Relaxed crystal structures

BaCa4Cu2N4 (P4/ncc), relaxed in HSE06:
{"group": "P4/ncc", "origin": 2, "cell": {"a": 8.217, "c": 12.516}, "sites": [["Ba", "4c", 0.25, 0.25, 0.1536], ["Ca", "16g", 0.0842, 0.6302, 0.0864], ["Cu", "8f", 0.0967, 0.9033, 0.25], ["N", "16g", 0.0684, 0.6241, 0.8962]]}

Ba3Mg2Cu2P4 (P-3m1), relaxed in HSE06:
{"group": "P-3m1", "cell": {"a": 4.296, "c": 16.628}, "sites": [["Ba", "1b", 0, 0, 0.5], ["Ba", "2c", 0, 0, 0.2295], ["Mg", "2d", "2/3", "1/3", 0.0561], ["Cu", "2d", "1/3", "2/3", 0.3646], ["P", "2d", "1/3", "2/3", 0.1024], ["P", "2d", "2/3", "1/3", 0.3648]]}

BaSr2Mg2Cu2P4 (P-3m1), relaxed in HSE06:
{"group": "P-3m1", "cell": {"a": 4.239, "c": 15.967}, "sites": [["Ba", "1b", 0, 0, 0.5], ["Sr", "2c", 0, 0, 0.2284], ["Mg", "2d", "2/3", "1/3", 0.0584], ["Cu", "2d", "1/3", "2/3", 0.3567], ["P", "2d", "1/3", "2/3", 0.1072], ["P", "2d", "2/3", "1/3", 0.3581]]}

Ba2SrMg2Cu2P4 (P-3m1), relaxed in HSE06:
{"group": "P-3m1", "cell": {"a": 4.268, "c": 16.312}, "sites": [["Sr", "1b", 0, 0, 0.5], ["Ba", "2c", 0, 0, 0.2349], ["Mg", "2d", "2/3", "1/3", 0.0572], ["Cu", "2d", "1/3", "2/3", 0.3743], ["P", "2d", "1/3", "2/3", 0.1047], ["P", "2d", "2/3", "1/3", 0.3733]]}

BaSr2Mg2Cu2P4 (P-3), relaxed in HSE06:
{"group": "P-3", "cell": {"a": 7.347, "c": 16.004}, "sites": [["Ba", "1b", 0, 0, 0.5], ["Ba", "2d", "1/3", "2/3", 0.2324], ["Sr", "2d", "1/3", "2/3", 0.4993], ["Sr", "2d", "2/3", "1/3", 0.2316], ["Sr", "2c", 0, 0, 0.2323], ["Mg", "6g", 0.6651, -0.0033, 0.0583], ["Cu", "6g", 0.3363, 0.0032, 0.3658], ["P", "6g", 0.3343, 0.0054, 0.1069], ["P", "6g", 0.6667, 0.0034, 0.366]]}

BaSr2Cu2Cd2P4 (P-3), relaxed in HSE06:
{"group": "P-3", "cell": {"a": 7.399, "c": 16.052}, "sites": [["Ba", "1b", 0, 0, 0.5], ["Ba", "2d", "1/3", "2/3", 0.2337], ["Sr", "2d", "1/3", "2/3", 0.4993], ["Sr", "2d", "2/3", "1/3", 0.234], ["Sr", "2c", 0, 0, 0.2347], ["Cd", "6g", 0.6646, -0.0036, 0.0616], ["Cu", "6g", 0.3367, 0.0035, 0.3664], ["P", "6g", 0.3342, 0.0054, 0.1132], ["P", "6g", 0.6665, 0.0033, 0.367]]}

LiBaSr2Mg2CuP4 (P3), relaxed in HSE06:
{"group": "P3", "cell": {"a": 7.446, "c": 15.839}, "sites": [["Ba", "1a", 0, 0, 0.498], ["Ba", "1b", "1/3", "2/3", 0.2306], ["Ba", "1c", "2/3", "1/3", 0.7644], ["Sr", "1b", "1/3", "2/3", 0.4982], ["Sr", "1c", "2/3", "1/3", 0.4982], ["Sr", "1c", "2/3", "1/3", 0.2294], ["Sr", "1b", "1/3", "2/3", 0.7646], ["Sr", "1a", 0, 0, 0.2303], ["Sr", "1a", 0, 0, 0.7654], ["Mg", "3d", 0.6657, -0.0028, 0.0561], ["Mg", "3d", 0.3345, 0.0027, 0.9382], ["Cu", "3d", 0.3372, 0.004, 0.3642], ["Li", "3d", 0.6666, -0.0006, 0.6316], ["P", "3d", 0.3342, 0.0052, 0.1046], ["P", "3d", 0.6658, -0.0052, 0.8897], ["P", "3d", 0.6665, 0.0036, 0.3645], ["P", "3d", 0.3336, -0.0042, 0.6315]]}

BaSr2Mg2Cu2As2P2 (P-3), relaxed in HSE06:
{"group": "P-3", "cell": {"a": 7.442, "c": 16.172}, "sites": [["Ba", "1b", 0, 0, 0.5], ["Ba", "2d", "1/3", "2/3", 0.237], ["Sr", "2d", "1/3", "2/3", 0.4991], ["Sr", "2d", "2/3", "1/3", 0.2364], ["Sr", "2c", 0, 0, 0.2372], ["Mg", "6g", 0.6644, -0.0043, 0.0588], ["Cu", "6g", 0.3376, 0.0045, 0.3681], ["As", "6g", 0.3345, 0.0058, 0.1106], ["P", "6g", 0.6666, 0.0036, 0.3685]]}

Ba3Sr4Ca2Mg6Cu6P12 (P-3), relaxed in HSE06:
{"group": "P-3", "cell": {"a": 7.32, "c": 15.83}, "sites": [["Ba", "1b", 0, 0, 0.5], ["Ba", "2d", "1/3", "2/3", 0.2354], ["Ca", "2d", "1/3", "2/3", 0.4998], ["Sr", "2d", "2/3", "1/3", 0.2346], ["Sr", "2c", 0, 0, 0.2353], ["Mg", "6g", 0.665, -0.0035, 0.059], ["Cu", "6g", 0.3383, 0.0029, 0.3718], ["P", "6g", 0.3343, 0.0054, 0.1084], ["P", "6g", 0.6644, 0.0037, 0.3709]]}

BaSr2Mg2Cu2As2P2 (P-31m), relaxed in HSE06:
{"group": "P-31m", "cell": {"a": 7.444, "c": 16.169}, "sites": [["Ba", "1b", 0, 0, 0.5], ["Ba", "2e", 0, 0, 0.2377], ["Sr", "2d", "1/3", "2/3", 0.5], ["Sr", "4h", "1/3", "2/3", 0.2365], ["Mg", "6k", 0.667, 0, 0.0588], ["Cu", "6k", 0.3387, 0, 0.3681], ["As", "6k", 0.3364, 0, 0.1106], ["P", "6k", 0.6608, 0, 0.3685]]}

Ba3Sr6Mg6Cu6As4P8 (C2/m), relaxed in HSE06:
{"group": "C2/m", "cell": {"a": 7.409, "b": 12.84, "c": 16.112, "beta": 89.96}, "sites": [["Ba", "2c", 0, 0, 0.5], ["Ba", "4i", 0.0038, 0, 0.2361], ["Sr", "4h", 0, 0.3329, 0.5], ["Sr", "8j", 0.4986, 0.1651, 0.2351], ["Mg", "4i", 0.6612, 0, 0.0585], ["Mg", "8j", 0.1695, 0.1637, 0.0588], ["Cu", "4i", 0.3389, 0, 0.368], ["Cu", "8j", 0.8311, 0.1691, 0.367], ["P", "4i", 0.3363, 0, 0.1076], ["As", "8j", 0.8315, 0.1681, 0.1102], ["P", "4i", 0.6615, 0, 0.3675], ["P", "8j", 0.1697, 0.1696, 0.3678]]}
